Relaxed structures from a DFT study of C at the coincidence interface of Ir(111) with bcc Ta(110)

They can include metastable forms and reference structures, such as a clean host or a free molecule. Learned potentials proposed many of the starting structures, and made any amorphous part.

A periodic cell (Ir72Ta40), relaxed in r2SCAN with the first 22 atoms held:
112
Lattice="-4.078 7.0634 0 -6.7967 -7.0634 0 -0.947 -0.6161 22.7645" pbc="T T T"
Ta -8.378 -6.227 19.543
Ta -6.576 -2.019 19.515
Ta -7.019 0.836 19.543
Ta -5.216 5.044 19.515
Ta -5.884 -4.932 19.557
Ta -8.95 -3.5 19.553
Ta -9.434 -0.747 19.55
Ta -3.997 -0.747 19.55
Ta -4.524 2.131 19.557
Ta -7.591 3.563 19.553
Ir -7.077 -4.745 21.827
Ir -8.327 -2.372 21.829
Ir -5.56 -2.445 21.777
Ir -2.89 -2.372 21.829
Ir -2.92 2.25 21.818
Ir -8.357 2.25 21.818
Ir -5.717 2.318 21.827
Ir -4.201 4.618 21.777
Ir -7.022 -0.145 21.869
Ir -1.585 -0.145 21.869
Ir -9.772 0.006 21.919
Ir -4.335 0.006 21.919
Ir -7.434 -4.965 1.343
Ir -8.76 -2.61 1.338
Ir -6.055 -2.578 1.313
Ir -3.322 -2.61 1.338
Ir -10.138 -0.254 1.339
Ir -4.701 -0.254 1.339
Ir -6.074 2.098 1.343
Ir -4.695 4.485 1.313
Ir -7.453 -0.217 1.355
Ir -2.016 -0.217 1.355
Ir -8.808 2.151 1.359
Ir -3.371 2.151 1.359
Ir -7.417 -3.378 3.55
Ir -6.058 3.685 3.55
Ir -6.073 -5.734 3.552
Ir -4.706 -3.363 3.554
Ir -8.788 -1.029 3.551
Ir -6.072 -1.022 3.55
Ir -3.35 -1.029 3.551
Ir -7.435 1.336 3.555
Ir -4.713 1.329 3.552
Ir -1.998 1.336 3.555
Ir -3.346 3.7 3.554
Ir -4.712 6.042 3.55
Ir -7.439 -6.517 5.768
Ir -8.783 -4.161 5.766
Ir -6.062 -4.168 5.763
Ir -10.146 -1.803 5.766
Ir -7.425 -1.809 5.767
Ir -4.709 -1.803 5.766
Ir -1.988 -1.809 5.767
Ir -8.791 0.532 5.765
Ir -6.079 0.547 5.768
Ir -3.353 0.532 5.765
Ir -7.423 2.902 5.766
Ir -4.702 2.896 5.762
Ir -7.423 -4.931 7.976
Ir -8.795 -2.578 7.977
Ir -6.044 -2.614 7.961
Ir -3.358 -2.578 7.978
Ir -7.442 -0.252 8.005
Ir -2.004 -0.252 8.005
Ir -10.174 -0.22 7.979
Ir -4.737 -0.221 7.979
Ir -8.767 2.081 7.96
Ir -6.063 2.133 7.976
Ir -3.33 2.081 7.96
Ir -4.684 4.449 7.961
Ir -4.673 -3.45 10.163
Ir -7.421 -3.303 10.209
Ir -3.313 3.614 10.162
Ir -6.062 3.76 10.209
Ir -6.085 -5.696 10.268
Ir -6.114 -1.073 10.251
Ir -8.881 -1.004 10.296
Ir -3.444 -1.003 10.296
Ir -7.365 1.299 10.267
Ir -1.928 1.3 10.266
Ir -4.726 1.367 10.268
Ir -4.754 5.99 10.251
Ta -7.431 -4.279 12.539
Ta -5.018 -2.694 12.532
Ta -10.946 0.058 12.53
Ta -5.508 0.058 12.53
Ta -8.571 1.493 12.529
Ta -3.133 1.493 12.529
Ta -6.072 2.784 12.54
Ta -3.658 4.369 12.531
Ta -7.879 -1.424 12.564
Ta -2.441 -1.424 12.564
Ta -5.934 -4.905 14.889
Ta -8.932 -3.486 14.86
Ta -6.471 -2.081 14.893
Ta -9.454 -0.663 14.898
Ta -4.016 -0.663 14.899
Ta -7.033 0.757 14.89
Ta -1.596 0.757 14.89
Ta -4.574 2.159 14.889
Ta -7.572 3.577 14.861
Ta -5.111 4.982 14.893
Ta -7.421 -4.198 17.194
Ta -4.999 -2.778 17.182
Ta -7.983 -1.36 17.188
Ta -2.545 -1.36 17.188
Ta -10.958 0.044 17.222
Ta -5.521 0.044 17.222
Ta -8.52 1.463 17.195
Ta -3.083 1.463 17.195
Ta -6.061 2.865 17.194
Ta -3.64 4.285 17.182

A slab (CIr72Ta40), relaxed in r2SCAN with the first 22 atoms held:
113
Lattice="-4.078 7.0634 0 -6.7967 -7.0634 0 0 0 33.3" pbc="T T F"
Ta -5.884 -4.932 13.444
Ta -3.513 -3.5 13.44
Ta -6.576 -2.019 13.402
Ta -9.434 -0.747 13.437
Ta -3.997 -0.747 13.437
Ta -7.019 0.836 13.43
Ta -1.581 0.836 13.43
Ta -4.524 2.131 13.444
Ta -2.153 3.563 13.44
Ta -5.216 5.044 13.402
Ir -7.077 -4.745 15.714
Ir -8.327 -2.372 15.716
Ir -5.56 -2.445 15.664
Ir -2.89 -2.372 15.716
Ir -2.92 2.25 15.705
Ir -8.357 2.25 15.705
Ir -5.717 2.318 15.714
Ir -4.201 4.618 15.664
Ir -7.022 -0.145 15.756
Ir -1.585 -0.145 15.756
Ir -9.772 0.006 15.806
Ir -4.335 0.006 15.806
C -7.027 0.758 6.177
Ta -5.179 -0.092 6.433
Ta -8.873 1.609 6.444
Ta -3.619 4.289 6.444
Ta -7.49 -4.146 6.469
Ta -4.979 -2.773 6.473
Ta -2.483 -1.401 6.471
Ta -7.932 -1.221 6.506
Ta -0.177 -0.004 6.485
Ta -2.999 1.515 6.491
Ta -6.119 2.738 6.503
Ta -3.501 -3.504 8.74
Ta -6.473 -2.046 8.749
Ta -9.498 -0.63 8.742
Ta -7.021 0.756 8.676
Ta -4.553 2.144 8.745
Ta -2.14 3.615 8.727
Ta -5.115 4.96 8.733
Ta -6.008 -4.854 8.828
Ta -3.967 -0.693 8.823
Ta -1.584 0.756 8.791
Ta -7.426 -4.184 11.09
Ta -5.001 -2.772 11.072
Ta -2.538 -1.374 11.083
Ta -7.981 -1.339 11.06
Ta -5.53 0.049 11.1
Ta -0.083 0.048 11.111
Ta -8.514 1.458 11.086
Ta -3.088 1.461 11.095
Ta -6.061 2.845 11.064
Ta -3.643 4.29 11.064
Ir -5.675 -5.523 18.012
Ir -7 -3.19 17.966
Ir -4.269 -3.219 17.991
Ir -5.647 -0.862 17.995
Ir -8.398 -0.828 18.009
Ir -2.961 -0.828 18.01
Ir -7.021 1.488 17.994
Ir -4.315 1.54 18.012
Ir -1.584 1.488 17.994
Ir -2.91 3.845 17.99
Ir -5.641 3.873 17.967
Ir -4.288 6.202 17.994
Ir -7.017 -6.34 20.205
Ir -8.362 -3.983 20.204
Ir -5.649 -3.972 20.206
Ir -9.732 -1.636 20.206
Ir -7.015 -1.63 20.208
Ir -4.295 -1.636 20.206
Ir -1.577 -1.63 20.208
Ir -8.379 0.728 20.206
Ir -5.657 0.724 20.205
Ir -2.941 0.728 20.206
Ir -7.003 3.08 20.204
Ir -4.289 3.091 20.206
Ir -7.013 -4.766 22.427
Ir -8.371 -2.413 22.435
Ir -5.651 -2.414 22.432
Ir -2.934 -2.413 22.435
Ir -9.729 -0.058 22.431
Ir -7.011 -0.057 22.432
Ir -4.292 -0.058 22.431
Ir -1.574 -0.057 22.432
Ir -8.369 2.296 22.431
Ir -5.654 2.297 22.427
Ir -2.932 2.296 22.431
Ir -4.292 4.649 22.432
Ir -5.652 -5.551 24.639
Ir -7.01 -3.198 24.64
Ir -4.291 -3.198 24.642
Ir -8.372 -0.843 24.64
Ir -5.652 -0.843 24.641
Ir -2.934 -0.843 24.64
Ir -7.011 1.511 24.638
Ir -4.293 1.512 24.639
Ir -1.573 1.511 24.638
Ir -5.651 3.865 24.64
Ir -2.932 3.865 24.642
Ir -4.293 6.22 24.641
Ir -7.013 -6.334 26.811
Ir -8.372 -3.982 26.812
Ir -5.653 -3.981 26.811
Ir -9.732 -1.625 26.811
Ir -7.013 -1.627 26.811
Ir -4.295 -1.626 26.811
Ir -1.576 -1.627 26.811
Ir -8.37 0.727 26.81
Ir -5.653 0.73 26.81
Ir -2.932 0.727 26.811
Ir -7.012 3.081 26.811
Ir -4.294 3.082 26.811

A slab (CIr72Ta40), relaxed in r2SCAN with the first 22 atoms held:
113
Lattice="-4.078 7.0634 0 -6.7967 -7.0634 0 0 0 33.3" pbc="T T F"
Ta -5.884 -4.932 13.444
Ta -3.513 -3.5 13.44
Ta -6.576 -2.019 13.402
Ta -9.434 -0.747 13.437
Ta -3.997 -0.747 13.437
Ta -7.019 0.836 13.43
Ta -1.581 0.836 13.43
Ta -4.524 2.131 13.444
Ta -2.153 3.563 13.44
Ta -5.216 5.044 13.402
Ir -7.077 -4.745 15.714
Ir -8.327 -2.372 15.716
Ir -5.56 -2.445 15.664
Ir -2.89 -2.372 15.716
Ir -2.92 2.25 15.705
Ir -8.357 2.25 15.705
Ir -5.717 2.318 15.714
Ir -4.201 4.618 15.664
Ir -7.022 -0.145 15.756
Ir -1.585 -0.145 15.756
Ir -9.772 0.006 15.806
Ir -4.335 0.006 15.806
Ta -7.439 -4.192 6.504
Ta -4.983 -2.78 6.502
Ta -7.978 -1.367 6.505
Ta -2.541 -1.367 6.506
Ta -5.534 0.045 6.504
Ta -0.097 0.045 6.505
Ta -8.525 1.455 6.51
Ta -3.088 1.455 6.51
Ta -6.08 2.872 6.504
Ta -3.623 4.283 6.501
Ta -3.495 -3.487 8.745
Ta -2.136 3.576 8.745
Ta -5.938 -4.898 8.756
Ta -6.487 -2.075 8.752
Ta -9.477 -0.66 8.752
Ta -4.04 -0.66 8.752
Ta -7.023 0.752 8.756
Ta -1.586 0.752 8.756
Ta -4.579 2.165 8.756
Ta -5.126 4.988 8.752
Ta -7.417 -4.199 11.081
Ta -5.003 -2.775 11.066
Ta -7.988 -1.364 11.079
Ta -2.55 -1.364 11.079
Ta -5.527 0.041 11.102
Ta -0.089 0.041 11.103
Ta -8.523 1.462 11.088
Ta -3.086 1.462 11.088
Ta -6.057 2.864 11.082
Ta -3.644 4.288 11.066
Ir -5.676 -5.523 18.011
Ir -6.999 -3.19 17.966
Ir -4.268 -3.219 17.988
Ir -5.648 -0.861 17.995
Ir -8.398 -0.827 18.008
Ir -2.961 -0.827 18.012
Ir -7.02 1.488 17.993
Ir -4.313 1.54 18.012
Ir -1.585 1.487 17.994
Ir -2.91 3.843 17.995
Ir -5.641 3.873 17.964
Ir -4.289 6.204 17.997
Ir -7.013 -6.339 20.206
Ir -8.361 -3.979 20.204
Ir -5.649 -3.971 20.204
Ir -9.732 -1.636 20.203
Ir -7.016 -1.629 20.207
Ir -4.296 -1.638 20.205
Ir -1.579 -1.631 20.206
Ir -8.379 0.728 20.204
Ir -5.661 0.722 20.204
Ir -2.942 0.728 20.212
Ir -7.004 3.081 20.202
Ir -4.293 3.093 20.206
Ir -7.013 -4.767 22.421
Ir -8.372 -2.421 22.433
Ir -5.651 -2.417 22.43
Ir -2.934 -2.413 22.438
Ir -9.735 -0.054 22.428
Ir -7.006 -0.053 22.429
Ir -4.29 -0.059 22.429
Ir -1.578 -0.058 22.435
Ir -8.371 2.298 22.429
Ir -5.649 2.301 22.423
Ir -2.934 2.292 22.437
Ir -4.294 4.649 22.428
Ir -5.647 -5.563 24.646
Ir -7.019 -3.185 24.646
Ir -4.297 -3.2 24.639
Ir -8.37 -0.842 24.602
Ir -5.67 -0.844 24.644
Ir -2.937 -0.849 24.64
Ir -7.017 1.5 24.642
Ir -4.297 1.513 24.633
Ir -1.571 1.51 24.626
Ir -5.651 3.868 24.633
Ir -2.925 3.882 24.647
Ir -4.275 6.221 24.643
Ir -7.061 -6.31 26.801
Ir -8.38 -4.04 26.801
Ir -5.66 -3.985 26.824
Ir -4.29 -1.624 26.814
Ir -1.584 -1.632 26.811
Ir -2.936 0.719 26.806
Ir -5.606 0.756 26.799
Ir -7.005 3.088 26.814
Ir -4.306 3.08 26.813
Ir -9.803 -1.666 26.884
Ir -6.945 -1.664 26.882
Ir -8.368 0.807 26.881
C -8.375 -0.841 27.884

A slab (Ir72Ta40), relaxed in r2SCAN with the first 22 atoms held:
112
Lattice="-4.078 7.0634 0 -6.7967 -7.0634 0 0 0 33.3" pbc="T T F"
Ta -5.884 -4.932 13.444
Ta -3.513 -3.5 13.44
Ta -6.576 -2.019 13.402
Ta -9.434 -0.747 13.437
Ta -3.997 -0.747 13.437
Ta -7.019 0.836 13.43
Ta -1.581 0.836 13.43
Ta -4.524 2.131 13.444
Ta -2.153 3.563 13.44
Ta -5.216 5.044 13.402
Ir -7.077 -4.745 15.714
Ir -8.327 -2.372 15.716
Ir -5.56 -2.445 15.664
Ir -2.89 -2.372 15.716
Ir -2.92 2.25 15.705
Ir -8.357 2.25 15.705
Ir -5.717 2.318 15.714
Ir -4.201 4.618 15.664
Ir -7.022 -0.145 15.756
Ir -1.585 -0.145 15.756
Ir -9.772 0.006 15.806
Ir -4.335 0.006 15.806
Ta -7.438 -4.193 6.504
Ta -4.982 -2.78 6.501
Ta -7.978 -1.367 6.505
Ta -2.54 -1.367 6.505
Ta -5.534 0.045 6.504
Ta -0.096 0.044 6.504
Ta -8.524 1.455 6.51
Ta -3.086 1.455 6.51
Ta -6.079 2.871 6.504
Ta -3.623 4.283 6.501
Ta -3.495 -3.487 8.744
Ta -2.135 3.576 8.745
Ta -5.938 -4.899 8.756
Ta -6.485 -2.077 8.752
Ta -9.477 -0.661 8.752
Ta -4.039 -0.661 8.752
Ta -7.023 0.751 8.755
Ta -1.585 0.751 8.756
Ta -4.579 2.164 8.756
Ta -5.126 4.987 8.753
Ta -7.417 -4.2 11.082
Ta -5.003 -2.776 11.066
Ta -7.987 -1.365 11.079
Ta -2.55 -1.364 11.079
Ta -5.526 0.041 11.102
Ta -0.089 0.041 11.102
Ta -8.524 1.461 11.087
Ta -3.086 1.461 11.088
Ta -6.057 2.864 11.082
Ta -3.643 4.287 11.066
Ir -5.675 -5.523 18.011
Ir -7 -3.19 17.967
Ir -4.269 -3.219 17.991
Ir -5.647 -0.861 17.995
Ir -8.398 -0.827 18.01
Ir -2.961 -0.827 18.01
Ir -7.021 1.488 17.994
Ir -4.315 1.54 18.012
Ir -1.583 1.488 17.994
Ir -2.909 3.845 17.991
Ir -5.64 3.873 17.967
Ir -4.288 6.202 17.995
Ir -7.017 -6.339 20.205
Ir -8.362 -3.982 20.204
Ir -5.649 -3.972 20.206
Ir -9.732 -1.636 20.206
Ir -7.015 -1.63 20.208
Ir -4.295 -1.636 20.206
Ir -1.578 -1.63 20.208
Ir -8.379 0.729 20.206
Ir -5.657 0.724 20.205
Ir -2.941 0.729 20.206
Ir -7.003 3.081 20.204
Ir -4.29 3.091 20.206
Ir -7.013 -4.765 22.427
Ir -8.371 -2.413 22.435
Ir -5.651 -2.413 22.433
Ir -2.934 -2.413 22.435
Ir -9.729 -0.057 22.431
Ir -7.011 -0.057 22.433
Ir -4.292 -0.057 22.431
Ir -1.574 -0.056 22.433
Ir -8.369 2.297 22.431
Ir -5.653 2.298 22.427
Ir -2.931 2.297 22.431
Ir -4.291 4.65 22.433
Ir -5.652 -5.551 24.639
Ir -7.01 -3.197 24.64
Ir -4.291 -3.197 24.642
Ir -8.372 -0.843 24.641
Ir -5.652 -0.843 24.641
Ir -2.934 -0.843 24.641
Ir -7.011 1.511 24.639
Ir -4.292 1.513 24.639
Ir -1.573 1.511 24.639
Ir -5.651 3.866 24.64
Ir -2.932 3.866 24.642
Ir -4.292 6.221 24.641
Ir -7.012 -6.333 26.811
Ir -8.372 -3.981 26.812
Ir -5.653 -3.98 26.811
Ir -9.732 -1.625 26.811
Ir -7.013 -1.627 26.811
Ir -4.295 -1.625 26.811
Ir -1.575 -1.627 26.811
Ir -8.369 0.728 26.811
Ir -5.653 0.73 26.811
Ir -2.932 0.728 26.811
Ir -7.012 3.082 26.812
Ir -4.294 3.083 26.811
